Relaxed crystal structures

CeMgPt (P-62m), relaxed in PBE:
{"group": "P-62m", "cell": {"a": 7.532, "c": 4.104}, "sites": [["Ce", "3f", 0.415, 0, 0], ["Mg", "3g", 0.7599, 0, 0.5], ["Pt", "1a", 0, 0, 0], ["Pt", "2d", "1/3", "2/3", 0.5]]}

LaPtPb (P-62m), relaxed in PBE:
{"group": "P-62m", "cell": {"a": 7.902, "c": 4.226}, "sites": [["La", "3f", 0.4103, 0, 0], ["Pb", "3g", 0.7463, 0, 0.5], ["Pt", "1a", 0, 0, 0], ["Pt", "2d", "1/3", "2/3", 0.5]]}

HoLuPt (P-62m), relaxed in PBE:
{"group": "P-62m", "cell": {"a": 7.316, "c": 4.686}, "sites": [["Ho", "3f", 0.408, 0, 0], ["Lu", "3g", 0.7407, 0, 0.5], ["Pt", "1a", 0, 0, 0], ["Pt", "2d", "1/3", "2/3", 0.5]]}

Ho3Pt3PbGe2 (P-62m), relaxed in PBE:
{"group": "P-62m", "cell": {"a": 7.502, "c": 3.856}, "sites": [["Ho", "3f", 0.4121, 0, 0], ["Pt", "3g", 0.6982, 0, 0.5], ["Pb", "1a", 0, 0, 0], ["Ge", "2d", "1/3", "2/3", 0.5]]}

Ho3Pt2Al3Si (P-62m), relaxed in PBE:
{"group": "P-62m", "cell": {"a": 7.334, "c": 3.83}, "sites": [["Ho", "3f", 0.401, 0, 0], ["Al", "3g", 0.7415, 0, 0.5], ["Si", "1a", 0, 0, 0], ["Pt", "2d", "1/3", "2/3", 0.5]]}

Ho3NiPt2Ge3 (P-62m), relaxed in PBE:
{"group": "P-62m", "cell": {"a": 7.198, "c": 3.787}, "sites": [["Ho", "3f", 0.3996, 0, 0], ["Ge", "3g", 0.7583, 0, 0.5], ["Ni", "1a", 0, 0, 0], ["Pt", "2d", "1/3", "2/3", 0.5]]}

Lu4Pt3Ge2 (P-62m), relaxed in PBE:
{"group": "P-62m", "cell": {"a": 7.085, "c": 4.176}, "sites": [["Lu", "3f", 0.4478, 0, 0], ["Pt", "3g", 0.7381, 0, 0.5], ["Lu", "1a", 0, 0, 0], ["Ge", "2d", "1/3", "2/3", 0.5]]}

Ho3NiPt2Sn3 (P-62m), relaxed in PBE:
{"group": "P-62m", "cell": {"a": 7.496, "c": 3.895}, "sites": [["Ho", "3f", 0.4051, 0, 0], ["Sn", "3g", 0.7512, 0, 0.5], ["Ni", "1a", 0, 0, 0], ["Pt", "2d", "1/3", "2/3", 0.5]]}
